Relaxed point defects in As3P11B14 (P-4m2)

Each is one defect in a periodic cell, named by the atoms that it adds and removes. Nearby atoms may have rearranged, and its site needn't be the most stable one. Unless it was free, the lattice is the bulk crystal's, which may come from another functional.

One interstitial H atom (As24B112HP88, charge +1), loosely relaxed in r2SCAN+rVV10:
225
Lattice="6.4819 6.4819 0 -6.4819 6.4819 0 0 0 32.088" pbc="T T T"
As 3.247 3.248 -0.001
As -3.25 6.489 0.004
As 3.22 6.488 0
B -0.013 1.652 1.21
B -3.224 4.857 1.222
B 0.014 4.885 1.219
B 3.249 4.866 1.217
H -5.693 5.755 1.226
B -3.239 8.109 1.217
B -0.002 8.123 1.22
B 3.241 8.108 1.218
B -0.016 11.307 1.247
As -1.624 1.629 2.441
As -1.599 4.869 2.444
As 1.63 4.857 2.444
As -4.861 8.093 2.432
As -1.62 8.11 2.44
As 1.62 8.088 2.439
As -4.774 4.812 2.533
As 4.854 4.882 2.464
B -1.613 3.245 3.676
B 1.621 3.232 3.674
B -4.853 6.48 3.693
B -1.612 6.488 3.677
B 1.626 6.473 3.678
B 4.87 6.498 3.686
B -1.614 9.723 3.678
B 1.622 9.669 3.715
P -3.225 3.235 4.803
P 0.005 3.239 4.791
P -6.477 6.482 4.798
P -3.227 6.487 4.799
P 0.006 6.48 4.791
P 3.245 6.484 4.793
P -3.238 9.722 4.788
P -0.003 9.714 4.805
B 0.007 1.621 5.918
B -3.235 4.861 5.918
B 0.005 4.86 5.915
B 3.245 4.861 5.913
B -3.231 8.105 5.919
B 0.003 8.095 5.923
B 3.249 8.097 5.923
B 0.006 11.341 5.919
P -1.613 1.617 7.049
P -4.855 4.86 7.047
P -1.613 4.859 7.047
P 1.626 4.86 7.044
P -4.854 8.103 7.046
P 1.626 8.101 7.049
P -1.616 11.34 7.045
P -1.615 8.098 7.051
B -1.615 3.239 8.168
B 1.626 3.241 8.167
B -4.855 6.481 8.167
B -1.616 6.478 8.17
B 1.626 6.479 8.167
B 4.867 6.478 8.168
B -1.615 9.72 8.168
B 1.626 9.722 8.168
P -3.236 3.239 9.297
P 0.006 3.239 9.296
P -6.477 6.48 9.296
P -3.236 6.479 9.297
P 0.005 6.479 9.297
P 3.246 6.479 9.296
P -3.236 9.721 9.296
P 0.005 9.721 9.297
B 0.004 1.619 10.417
B -3.237 4.859 10.418
B 0.004 4.859 10.418
B 3.245 4.859 10.418
B -3.237 8.101 10.417
B 0.004 8.1 10.417
B 3.245 8.1 10.417
B 0.004 11.342 10.417
P -1.617 1.619 11.545
P -4.858 4.86 11.546
P -1.617 4.86 11.546
P 1.624 4.86 11.546
P -4.858 8.101 11.545
P -1.617 8.101 11.545
P 1.624 8.101 11.546
P -1.617 11.342 11.546
B -1.617 3.24 12.667
B 1.624 3.239 12.667
B -4.859 6.481 12.667
B -1.617 6.481 12.667
B 1.624 6.48 12.667
B 4.865 6.481 12.667
B -1.617 9.721 12.667
B 1.623 9.721 12.667
P -3.238 3.24 13.795
P 0.003 3.24 13.795
P -6.479 6.481 13.795
P -3.238 6.481 13.795
P 0.003 6.481 13.795
P 3.244 6.481 13.795
P -3.238 9.722 13.795
P 0.003 9.722 13.795
B 0.002 1.62 14.917
B -3.239 4.861 14.917
B 0.002 4.861 14.917
B 3.243 4.861 14.917
B -3.239 8.102 14.917
B 0.002 8.102 14.917
B 3.243 8.102 14.917
B 0.002 11.343 14.917
P -1.619 1.621 16.044
P -4.859 4.862 16.044
P -1.619 4.862 16.044
P 1.622 4.862 16.044
P -4.859 8.103 16.044
P -1.619 8.102 16.044
P 1.622 8.103 16.044
P -1.619 11.344 16.044
B -1.619 3.242 17.167
B 1.622 3.242 17.166
B -4.86 6.483 17.167
B -1.619 6.483 17.166
B 1.622 6.483 17.166
B 4.863 6.483 17.166
B -1.619 9.724 17.166
B 1.622 9.724 17.166
P 0.001 0.002 18.294
P -3.24 3.243 18.293
P 0.001 3.243 18.293
P 3.242 3.243 18.293
P -3.24 6.484 18.294
P 0.001 6.484 18.293
P 3.242 6.484 18.294
P 0.001 9.725 18.293
B 0 1.623 19.416
B -3.241 4.864 19.416
B 0 4.864 19.416
B 3.241 4.864 19.416
B -3.24 8.105 19.416
B 0 8.105 19.416
B 3.241 8.105 19.416
B 0 11.346 19.416
P -1.62 1.624 20.542
P 1.621 1.624 20.542
P -4.861 4.865 20.542
P -1.62 4.865 20.542
P 1.621 4.865 20.542
P 4.861 4.865 20.542
P -1.62 8.106 20.543
P 1.62 8.106 20.543
B -1.622 3.245 21.666
B 1.62 3.245 21.665
B -4.862 6.486 21.665
B -1.621 6.486 21.666
B 1.62 6.486 21.665
B 4.86 6.486 21.665
B -1.621 9.727 21.665
B 1.62 9.727 21.666
P -0.001 0.006 22.791
P -3.242 3.247 22.792
P -0.001 3.247 22.791
P 3.24 3.247 22.792
P -3.242 6.487 22.792
P -0.001 6.488 22.792
P 3.24 6.488 22.792
P -0.001 9.729 22.792
B -0.002 1.627 23.914
B -3.243 4.868 23.916
B -0.002 4.868 23.915
B 3.24 4.868 23.915
B -3.242 8.109 23.915
B -0.001 8.109 23.915
B 3.239 8.109 23.915
B -0.002 11.351 23.914
P -1.622 1.628 25.041
P 1.618 1.628 25.04
P -4.864 4.869 25.042
P -1.622 4.869 25.041
P 1.619 4.869 25.041
P 4.86 4.869 25.041
P -1.622 8.11 25.041
P 1.618 8.109 25.041
B -1.623 3.249 26.165
B 1.617 3.248 26.164
B -4.863 6.492 26.165
B -1.62 6.491 26.165
B 1.618 6.49 26.166
B 4.86 6.491 26.165
B -1.622 9.732 26.164
B 1.617 9.73 26.165
P -0.001 0.01 27.294
P -3.244 3.252 27.292
P -0.004 3.251 27.294
P 3.237 3.251 27.289
P -3.24 6.494 27.292
P -0.001 6.491 27.296
P 3.239 6.49 27.292
P -0.003 9.731 27.295
B 0.001 1.63 28.401
B -3.242 4.874 28.398
B -0.003 4.871 28.404
B 3.232 4.869 28.396
B -3.234 8.116 28.399
B -0.001 8.111 28.405
B 3.237 8.112 28.397
B -0.002 11.354 28.4
As -1.623 1.642 29.634
As 1.627 1.645 29.629
As -4.861 4.872 29.632
As -1.626 4.874 29.638
As 1.617 4.875 29.64
As 4.851 4.861 29.625
As -1.619 8.112 29.646
As 1.622 8.112 29.639
B -4.854 6.499 30.838
B 4.803 6.478 30.829
B -1.617 3.256 30.858
B 1.628 3.257 30.86
B -1.631 6.489 30.862
B 1.61 6.495 30.858
B -1.619 9.739 30.862
B 1.64 9.738 30.851
As -0.037 0.116 31.975
As -3.231 3.244 32.084
As 0.004 3.276 32.076
As -0.008 6.503 32.081
As 0.023 9.731 32.06

One interstitial H atom (As24B112HP88, atomic moments summing to 0.6 μB), relaxed in r2SCAN+rVV10:
225
Lattice="6.4819 6.4819 0 -6.4819 6.4819 0 0 0 32.088" pbc="T T T"
As 0.001 6.47 -0.002
As 3.241 6.47 -0.001
B -0.018 1.609 1.186
B -3.239 4.849 1.212
B 0 4.845 1.217
B 3.241 4.845 1.218
B -3.223 8.091 1.186
B -0.001 8.09 1.218
B 3.243 8.09 1.218
B -0.001 11.331 1.212
As -1.618 1.62 2.438
As 1.62 4.832 2.433
As -1.621 4.861 2.435
As -4.861 8.052 2.354
As -1.622 8.102 2.437
As 1.621 8.076 2.436
As -1.619 11.343 2.435
As 1.621 11.311 2.43
B -4.861 6.462 3.645
B -1.634 3.248 3.672
B -1.619 6.482 3.67
B 1.621 6.452 3.681
B 4.861 6.482 3.67
B -1.606 9.73 3.672
B 1.621 9.7 3.674
B 1.621 3.079 3.809
H 1.621 1.977 4.452
P 0 0.011 4.775
P -0.054 3.269 4.824
P -3.24 6.493 4.776
P -0.003 6.486 4.787
P 3.245 6.486 4.787
P 0.006 9.725 4.788
P 3.235 9.725 4.788
P -3.186 9.751 4.824
B -0.025 1.634 5.929
B -3.244 4.872 5.909
B -0.015 4.885 5.926
B 3.257 4.885 5.926
B -3.216 8.115 5.929
B 0.003 8.106 5.914
B 3.239 8.106 5.915
B 0.004 11.354 5.909
P 1.621 1.635 7.041
P -4.861 4.871 7.04
P 1.621 4.87 7.044
P 1.621 8.107 7.042
P -1.629 4.872 7.052
P 4.871 4.872 7.052
P -1.608 8.099 7.059
P 4.85 8.099 7.059
B -1.625 3.246 8.171
B 1.621 3.249 8.169
B -4.861 6.492 8.164
B -1.619 6.484 8.181
B 1.621 6.487 8.169
B 4.861 6.484 8.181
B -1.616 9.728 8.171
B 1.621 9.73 8.165
P 0.003 0.008 9.299
P -3.243 3.247 9.297
P 0 3.247 9.297
P 3.242 3.247 9.296
P -3.243 6.49 9.299
P 0.002 6.484 9.301
P 3.239 6.484 9.301
P 0.003 9.729 9.297
B 0.002 1.627 10.42
B -3.242 4.867 10.42
B 0.002 4.865 10.422
B 3.24 4.865 10.422
B -3.242 8.109 10.42
B 0.001 8.107 10.42
B 3.24 8.107 10.42
B 0.002 11.349 10.42
P -1.62 1.626 11.547
P 1.621 1.626 11.549
P -4.861 4.866 11.549
P -1.62 4.866 11.547
P 4.862 4.866 11.547
P -1.62 8.107 11.547
P 1.621 8.107 11.548
P 1.621 4.863 11.55
B -1.62 3.245 12.67
B 1.621 3.244 12.672
B -4.861 6.486 12.67
B -1.62 6.486 12.67
B 1.621 6.485 12.67
B 4.862 6.486 12.67
B -1.62 9.727 12.67
B 1.621 9.727 12.671
P 0.001 0.004 13.797
P -3.24 3.245 13.798
P 0 3.244 13.798
P 3.242 3.244 13.798
P -3.241 6.486 13.797
P 0 6.486 13.797
P 3.241 6.485 13.797
P 0 9.726 13.798
B 0 1.623 14.92
B -3.24 4.865 14.92
B 0 4.865 14.92
B 3.242 4.865 14.92
B -3.24 8.105 14.92
B 0 8.106 14.92
B 3.241 8.106 14.92
B 0 11.347 14.92
P -1.62 1.622 16.048
P 1.621 1.622 16.047
P -4.861 4.864 16.047
P -1.62 4.864 16.047
P 1.621 4.864 16.047
P 4.862 4.864 16.047
P -1.62 8.104 16.048
P 1.621 8.104 16.047
B -1.62 3.243 17.17
B 1.621 3.243 17.17
B -4.861 6.484 17.17
B -1.62 6.484 17.17
B 1.621 6.483 17.17
B 4.862 6.484 17.17
B -1.62 9.724 17.17
B 1.621 9.724 17.17
P 0 0.001 18.298
P -3.241 3.241 18.298
P 0 3.241 18.298
P 3.241 3.241 18.298
P -3.241 6.482 18.298
P 0.001 6.482 18.298
P 3.241 6.482 18.298
P 0 9.723 18.298
B 0 1.621 19.421
B -3.241 4.861 19.421
B 0 4.861 19.42
B 3.241 4.861 19.42
B -3.241 8.102 19.421
B 0 8.102 19.42
B 3.241 8.102 19.421
B 0 11.343 19.421
P -1.62 1.619 20.548
P -4.861 4.86 20.549
P -1.62 4.86 20.548
P 1.621 4.86 20.549
P -4.861 8.101 20.549
P -1.62 8.101 20.548
P 1.621 8.101 20.549
P -1.62 11.342 20.548
B -1.62 3.239 21.671
B 1.621 3.239 21.672
B -4.861 6.48 21.672
B -1.62 6.48 21.671
B 1.621 6.48 21.671
B 4.862 6.48 21.671
B -1.62 9.721 21.671
B 1.621 9.721 21.671
P 0 3.238 22.799
P -3.24 6.479 22.799
P 0 6.479 22.799
P 3.242 6.479 22.799
P -3.24 9.72 22.799
P 0 9.72 22.799
P 3.241 9.72 22.799
P 0 12.961 22.799
B 0 1.617 23.922
B -3.24 4.858 23.922
B 0 4.858 23.922
B 3.241 4.858 23.922
B -3.24 8.099 23.922
B 0.001 8.099 23.922
B 3.241 8.099 23.922
B 0 11.34 23.922
P -4.861 8.098 25.049
P -1.62 8.098 25.05
P 1.621 8.098 25.05
P 1.621 11.339 25.05
P -1.62 4.857 25.051
P 1.621 4.856 25.05
P 4.862 8.098 25.05
P -1.62 11.339 25.05
B -1.62 3.236 26.174
B 1.621 3.235 26.173
B -4.861 6.477 26.172
B -1.62 6.477 26.173
B 1.621 6.476 26.172
B 4.862 6.477 26.173
B -1.62 9.718 26.173
B 1.621 9.717 26.173
P 0.001 3.234 27.303
P -3.241 6.476 27.302
P 0.001 6.475 27.303
P 3.241 6.475 27.303
P -3.241 9.715 27.303
P 0.001 9.716 27.303
P 3.241 9.716 27.304
P 0.002 12.957 27.302
B 0.001 1.612 28.409
B -3.241 4.855 28.407
B 0.002 4.853 28.407
B 3.24 4.853 28.407
B -3.241 8.094 28.409
B 0.001 8.094 28.409
B 3.241 8.094 28.409
B 0.001 11.337 28.407
As -1.62 4.849 29.641
As 1.621 4.853 29.648
As -4.861 8.091 29.646
As -1.619 8.092 29.646
As 1.621 8.094 29.649
As 4.861 8.092 29.646
As -1.62 11.331 29.642
As 1.621 11.332 29.646
B -1.623 3.231 30.857
B 1.621 3.231 30.86
B -4.861 6.47 30.86
B -1.615 6.466 30.856
B 1.621 6.473 30.865
B 4.857 6.466 30.856
B -1.618 9.713 30.857
B 1.621 9.713 30.865
As -0.004 3.233 32.074
As -3.234 6.463 32.073
As -3.236 9.715 32.074
As -0.001 9.71 32.084
As 3.243 9.71 32.084
As -0.006 12.945 32.073

One interstitial H atom (As48B224HP176, charge -1), relaxed in r2SCAN+rVV10:
449
Lattice="12.9639 0 0 0 12.9639 0 0 0 32.088" pbc="T T T"
As 0 0 0
As 3.242 -0.001 0
As 6.482 0 0
As 9.723 0 0.001
As 0 3.241 -0.001
As 3.242 3.241 0
As 6.482 3.241 -0.001
As 9.723 3.241 0
As 0 6.482 0.001
As 3.242 6.482 0
As 6.482 6.481 -0.002
As 9.723 6.482 0.001
As 0.001 9.723 0
As 3.243 9.722 -0.002
As 6.483 9.722 -0.003
As 9.723 9.722 -0.002
B 0 1.621 1.22
B 3.242 1.62 1.219
B 6.482 1.62 1.22
B 9.723 1.62 1.22
B 0 4.861 1.22
B 3.242 4.862 1.219
B 6.483 4.862 1.218
B 9.723 4.862 1.219
B 0.001 8.103 1.22
B 3.242 8.103 1.219
B 6.483 8.102 1.216
B 9.724 8.103 1.219
B 0 11.343 1.22
B 3.242 11.342 1.218
B 6.483 11.342 1.218
B 9.723 11.342 1.218
As 1.622 1.621 2.438
As 4.862 1.62 2.438
As 8.103 1.62 2.438
As 11.343 1.62 2.438
As 1.623 4.861 2.437
As 4.863 4.86 2.436
As 8.102 4.859 2.436
As 11.342 4.86 2.437
As 1.621 8.103 2.438
As 4.864 8.102 2.435
As 8.102 8.102 2.435
As 11.344 8.103 2.438
As 1.623 11.344 2.437
As 4.863 11.344 2.436
As 8.102 11.343 2.436
As 11.342 11.343 2.437
B 1.623 3.243 3.672
B 4.859 3.241 3.674
B 8.105 3.241 3.674
B 11.342 3.242 3.672
B 1.621 6.482 3.672
B 4.862 6.482 3.67
B 8.103 6.482 3.67
B 11.345 6.481 3.672
B 1.62 9.724 3.673
B 4.862 9.722 3.671
B 8.103 9.722 3.671
B 11.345 9.723 3.673
B 1.623 12.962 3.671
B 4.86 12.963 3.674
B 8.105 12.962 3.674
B 11.342 12.961 3.671
P 0.001 0 4.773
P 3.241 0.004 4.785
P 6.482 0.002 4.781
P 9.723 0.004 4.785
P 0.001 3.24 4.774
P 3.241 3.236 4.786
P 6.482 3.239 4.782
P 9.724 3.236 4.785
P 0.001 6.479 4.783
P 3.242 6.481 4.78
P 6.483 6.481 4.779
P 9.723 6.481 4.78
P 0.001 9.725 4.784
P 3.243 9.723 4.78
P 6.483 9.723 4.78
P 9.723 9.723 4.78
B -0.001 1.62 5.881
B 3.234 1.62 5.917
B 6.482 1.62 5.915
B 9.73 1.62 5.916
B 0 4.859 5.911
B 3.242 4.862 5.906
B 6.482 4.861 5.909
B 9.723 4.862 5.906
B 0.001 8.102 5.909
B 3.241 8.102 5.908
B 6.483 8.102 5.907
B 9.724 8.102 5.908
B 0.001 11.346 5.911
B 3.242 11.342 5.906
B 6.482 11.344 5.909
B 9.723 11.342 5.906
P 4.857 1.62 7.031
P 8.108 1.62 7.031
P 1.626 4.866 7.036
P 4.862 4.86 7.034
P 8.103 4.86 7.034
P 11.339 4.866 7.036
P 1.62 8.102 7.037
P 4.862 8.102 7.034
P 8.103 8.102 7.034
P 11.345 8.102 7.037
P 1.626 11.338 7.036
P 4.862 11.345 7.034
P 8.103 11.345 7.034
P 11.339 11.338 7.036
P 1.586 1.62 7.058
P 11.376 1.62 7.057
B 4.863 0.002 8.162
B 8.101 0.002 8.162
H 0.001 1.621 8.159
B 4.864 3.239 8.162
B 8.101 3.239 8.161
B 1.64 3.259 8.16
B 11.325 3.259 8.16
B 1.62 6.484 8.16
B 4.862 6.481 8.16
B 8.103 6.481 8.16
B 11.344 6.484 8.16
B 1.62 9.72 8.16
B 4.862 9.723 8.16
B 8.103 9.723 8.16
B 11.344 9.72 8.16
B 1.64 12.945 8.16
B 11.325 12.945 8.16
P 0.001 0.038 9.261
P 6.482 0.001 9.283
P 0.001 3.202 9.261
P 3.246 3.247 9.285
P 6.482 3.24 9.283
P 9.719 3.246 9.284
P 0 6.477 9.288
P 3.241 6.481 9.287
P 6.482 6.481 9.287
P 9.724 6.482 9.287
P 0.001 9.727 9.288
P 3.241 9.723 9.287
P 6.482 9.724 9.286
P 9.724 9.723 9.287
P 3.246 12.958 9.284
P 9.719 12.959 9.284
B 0 1.62 10.443
B 3.239 1.62 10.41
B 6.482 1.62 10.411
B 9.725 1.62 10.41
B 0 4.853 10.403
B 3.242 4.861 10.415
B 6.482 4.86 10.413
B 9.722 4.861 10.415
B 0 8.102 10.406
B 3.241 8.102 10.413
B 6.482 8.102 10.413
B 9.723 8.102 10.413
B 3.242 11.343 10.415
B 6.482 11.345 10.413
B 9.722 11.344 10.415
B 0 11.351 10.402
P 1.62 1.62 11.545
P 4.86 1.62 11.535
P 8.104 1.62 11.535
P 11.344 1.62 11.545
P 1.616 4.859 11.532
P 4.861 4.862 11.539
P 8.103 4.862 11.539
P 11.349 4.859 11.532
P 1.619 8.102 11.537
P 4.861 8.102 11.539
P 8.103 8.102 11.539
P 11.345 8.102 11.537
P 1.615 11.346 11.532
P 4.861 11.342 11.539
P 8.103 11.342 11.538
P 11.349 11.345 11.532
B 4.861 0 12.665
B 8.103 0 12.665
B 1.623 3.242 12.666
B 4.861 3.24 12.665
B 8.103 3.24 12.665
B 11.341 3.242 12.666
B 1.621 6.479 12.662
B 4.862 6.482 12.666
B 8.102 6.482 12.666
B 11.343 6.479 12.662
B 1.621 9.726 12.662
B 4.862 9.723 12.666
B 8.102 9.723 12.666
B 11.343 9.726 12.662
B 1.623 12.962 12.666
B 11.341 12.962 12.666
P 0 -0.001 13.789
P 6.482 0 13.789
P 0 3.241 13.789
P 3.241 3.243 13.79
P 6.482 3.241 13.789
P 9.723 3.243 13.79
P 0 6.481 13.789
P 3.24 6.482 13.79
P 6.482 6.483 13.791
P 9.724 6.482 13.79
P 0 9.724 13.788
P 3.24 9.723 13.789
P 6.482 9.722 13.791
P 9.724 9.723 13.79
P 3.241 12.962 13.79
P 9.723 12.962 13.79
B 0 1.621 14.917
B 3.241 1.62 14.917
B 6.482 1.62 14.917
B 9.723 1.62 14.917
B 0 4.861 14.917
B 3.242 4.862 14.918
B 6.482 4.861 14.917
B 9.722 4.862 14.918
B 0 8.102 14.916
B 3.241 8.102 14.917
B 6.482 8.102 14.919
B 9.722 8.102 14.917
B 0 11.343 14.917
B 3.242 11.343 14.918
B 6.482 11.343 14.917
B 9.722 11.343 14.918
P 1.621 1.62 16.043
P 4.861 1.62 16.042
P 8.103 1.62 16.042
P 11.343 1.62 16.043
P 1.621 4.862 16.043
P 4.862 4.862 16.043
P 8.102 4.862 16.043
P 11.343 4.862 16.043
P 1.621 8.102 16.042
P 4.861 8.102 16.043
P 8.103 8.102 16.043
P 11.343 8.102 16.042
P 1.621 11.343 16.043
P 4.862 11.342 16.043
P 8.102 11.342 16.043
P 11.343 11.343 16.043
B 1.621 0 17.17
B 4.862 -0.001 17.17
B 8.102 -0.001 17.17
B 11.343 0 17.17
B 1.621 3.241 17.17
B 4.862 3.241 17.17
B 8.102 3.241 17.17
B 11.343 3.241 17.17
B 1.62 6.482 17.17
B 4.862 6.482 17.17
B 8.102 6.482 17.17
B 11.343 6.482 17.17
B 1.621 9.722 17.17
B 4.862 9.722 17.17
B 8.102 9.722 17.17
B 11.343 9.722 17.17
P 0 0 18.296
P 3.241 0 18.295
P 6.482 0 18.295
P 9.723 0 18.295
P 0 3.241 18.296
P 3.241 3.241 18.296
P 6.482 3.241 18.295
P 9.722 3.241 18.296
P 0 6.482 18.296
P 3.241 6.482 18.295
P 6.482 6.482 18.296
P 9.722 6.482 18.295
P 0 9.722 18.296
P 3.242 9.723 18.296
P 6.482 9.722 18.296
P 9.722 9.723 18.296
B 0 1.62 19.423
B 3.241 1.62 19.423
B 6.482 1.62 19.422
B 9.723 1.62 19.423
B 0 4.861 19.423
B 3.241 4.862 19.423
B 6.482 4.862 19.423
B 9.723 4.862 19.423
B 0 8.102 19.423
B 3.241 8.102 19.423
B 6.482 8.102 19.423
B 9.723 8.102 19.423
B 0 11.343 19.423
B 3.241 11.343 19.423
B 6.482 11.343 19.423
B 9.723 11.343 19.423
P 1.621 1.62 20.548
P 4.862 1.62 20.548
P 8.102 1.62 20.548
P 11.343 1.62 20.548
P 1.621 4.861 20.548
P 4.862 4.861 20.548
P 8.102 4.861 20.548
P 11.343 4.861 20.548
P 1.621 8.102 20.548
P 4.862 8.102 20.548
P 8.102 8.102 20.548
P 11.343 8.102 20.548
P 1.621 11.343 20.548
P 4.862 11.343 20.548
P 8.102 11.343 20.548
P 11.343 11.343 20.548
B 1.62 0 21.675
B 4.861 0 21.675
B 8.103 0 21.675
B 11.344 0 21.675
B 1.62 3.241 21.675
B 4.861 3.241 21.675
B 8.103 3.241 21.675
B 11.344 3.241 21.675
B 1.62 6.482 21.675
B 4.861 6.482 21.675
B 8.103 6.482 21.675
B 11.344 6.482 21.675
B 1.62 9.723 21.675
B 4.861 9.723 21.675
B 8.103 9.723 21.675
B 11.344 9.723 21.675
P 0 0 22.8
P 3.241 0 22.801
P 6.482 0 22.8
P 9.723 0 22.801
P 0 3.241 22.8
P 3.241 3.241 22.8
P 6.482 3.241 22.8
P 9.723 3.241 22.8
P 0 6.482 22.801
P 3.241 6.482 22.801
P 6.482 6.482 22.8
P 9.723 6.482 22.801
P 0 9.723 22.8
P 3.241 9.723 22.8
P 6.482 9.723 22.8
P 9.723 9.723 22.8
B 0 1.62 23.927
B 3.241 1.62 23.927
B 6.482 1.62 23.927
B 9.723 1.62 23.927
B 0 4.861 23.927
B 3.241 4.861 23.927
B 6.482 4.861 23.927
B 9.723 4.861 23.927
B 0 8.102 23.927
B 3.241 8.102 23.927
B 6.482 8.102 23.927
B 9.723 8.102 23.927
B 0 11.343 23.927
B 3.241 11.343 23.927
B 6.482 11.343 23.927
B 9.723 11.343 23.927
P 1.62 1.62 25.053
P 4.862 1.62 25.053
P 8.103 1.62 25.053
P 11.344 1.62 25.053
P 1.62 4.861 25.053
P 4.862 4.861 25.053
P 8.103 4.861 25.053
P 11.344 4.861 25.053
P 1.621 8.102 25.053
P 4.862 8.102 25.053
P 8.103 8.102 25.053
P 11.344 8.102 25.053
P 1.62 11.343 25.053
P 4.862 11.343 25.053
P 8.103 11.343 25.053
P 11.344 11.343 25.053
B 1.62 0 26.179
B 4.862 0 26.178
B 8.103 0 26.178
B 11.344 0 26.179
B 1.621 3.241 26.179
B 4.862 3.241 26.179
B 8.103 3.241 26.179
B 11.344 3.241 26.179
B 1.621 6.482 26.178
B 4.862 6.482 26.178
B 8.103 6.482 26.179
B 11.344 6.482 26.179
B 1.621 9.723 26.179
B 4.862 9.723 26.179
B 8.103 9.723 26.179
B 11.344 9.723 26.179
P 0 0 27.307
P 3.241 0 27.306
P 6.482 0 27.307
P 9.724 0 27.306
P 0 3.241 27.307
P 3.241 3.241 27.307
P 6.482 3.241 27.307
P 9.724 3.241 27.307
P 0.001 6.482 27.307
P 3.241 6.482 27.306
P 6.482 6.482 27.307
P 9.724 6.482 27.306
P 0 9.723 27.307
P 3.241 9.723 27.307
P 6.482 9.723 27.306
P 9.724 9.723 27.307
B 0.001 1.62 28.416
B 3.241 1.62 28.415
B 6.482 1.62 28.415
B 9.723 1.62 28.415
B 0.001 4.861 28.416
B 3.241 4.861 28.415
B 6.483 4.861 28.415
B 9.724 4.861 28.415
B 0.001 8.102 28.415
B 3.241 8.102 28.414
B 6.482 8.102 28.414
B 9.724 8.102 28.415
B 0.001 11.343 28.415
B 3.241 11.344 28.415
B 6.482 11.344 28.415
B 9.723 11.344 28.415
As 4.861 8.102 29.649
As 8.103 8.102 29.649
As 1.622 1.62 29.652
As 4.861 1.62 29.65
As 8.103 1.62 29.65
As 11.343 1.62 29.651
As 1.621 4.862 29.651
As 4.861 4.862 29.651
As 8.104 4.862 29.651
As 11.344 4.862 29.651
As 1.621 8.102 29.651
As 11.344 8.102 29.651
As 1.621 11.343 29.651
As 4.861 11.344 29.65
As 8.103 11.344 29.65
As 11.344 11.343 29.651
B 1.621 0 30.868
B 4.862 0 30.868
B 8.103 0 30.868
B 11.343 0 30.868
B 1.622 3.241 30.868
B 4.862 3.241 30.867
B 8.103 3.241 30.867
B 11.343 3.241 30.868
B 1.621 6.482 30.869
B 4.861 6.482 30.867
B 8.103 6.483 30.867
B 11.344 6.482 30.869
B 1.621 9.722 30.868
B 4.862 9.722 30.866
B 8.103 9.722 30.866
B 11.344 9.723 30.868
